Relaxed point defects in Cu3Ir2Hf5AlSn4 (C2)

Each is one defect in a periodic cell, named by the atoms that it adds and removes. Nearby atoms may have rearranged, and its site needn't be the most stable one. Unless it was free, the lattice is the bulk crystal's, which may come from another functional.

One Cu vacancy (Al4Cu11Hf20Ir8Sn16), relaxed in r2SCAN:
59
Lattice="-6.9147 -6.2035 6.9528 6.9147 -6.2035 -6.9528 6.9298 6.2035 6.9524" pbc="T T T"
Sn 7.643 -4.662 -4.946
Hf 6.195 -4.663 -2.14
Cu 4.138 -6.183 -1.411
Hf 2.105 -4.649 -0.753
Sn 2.073 -7.746 -0.663
Sn 2.063 -1.512 -0.661
Hf 9.024 -1.55 -0.74
Cu 0 -6.198 0
Cu 6.922 -3.103 0
Sn 4.853 -4.634 0.671
Hf 4.82 -1.55 0.739
Sn 11.782 -1.512 0.661
Hf 4.824 -7.752 0.754
Cu 2.786 -9.28 1.411
Cu 2.783 -3.072 1.41
Cu 9.712 0.029 1.415
Sn 0.732 -4.639 2.038
Sn 7.644 -1.555 2.043
Hf 0.69 -1.488 2.047
Hf 0.726 -7.76 2.135
Hf 7.65 -4.663 2.139
Hf 7.639 1.541 2.135
Ir -1.433 -9.352 2.783
Ir 5.5 -6.253 2.799
Ir -1.423 -3.146 2.79
Ir 5.487 -0.039 2.786
Hf -3.454 -7.75 3.479
Al 3.481 -7.705 3.494
Al -3.459 -4.606 3.502
Hf 3.472 -4.641 3.475
Al 3.449 -1.501 3.458
Hf 10.383 -1.547 3.474
Hf 3.458 1.562 3.477
Al 10.388 1.597 3.451
Ir 1.443 -6.243 4.166
Ir 8.362 -3.148 4.169
Ir 1.43 -0.049 4.153
Ir 8.353 3.058 4.162
Hf -0.71 -4.662 4.817
Hf 6.203 -1.556 4.818
Sn -0.714 -7.759 4.909
Sn 6.202 -4.662 4.946
Sn -0.712 -1.559 4.902
Sn 6.198 1.564 4.914
Cu -2.782 -6.175 5.537
Cu 4.144 -3.076 5.541
Cu 4.147 3.132 5.542
Hf -4.926 -4.729 6.227
Hf 2.106 -1.549 6.198
Sn 2.103 -4.631 6.299
Sn 2.077 1.57 6.281
Cu 0.008 -3.104 6.953
Sn -2.088 -4.631 7.606
Sn 4.856 -1.542 7.615
Hf 4.942 -4.729 7.678
Hf 4.825 1.554 7.705
Cu 2.792 0.021 8.364
Sn 0.727 -1.559 9.003
Hf -0.675 -1.488 11.858
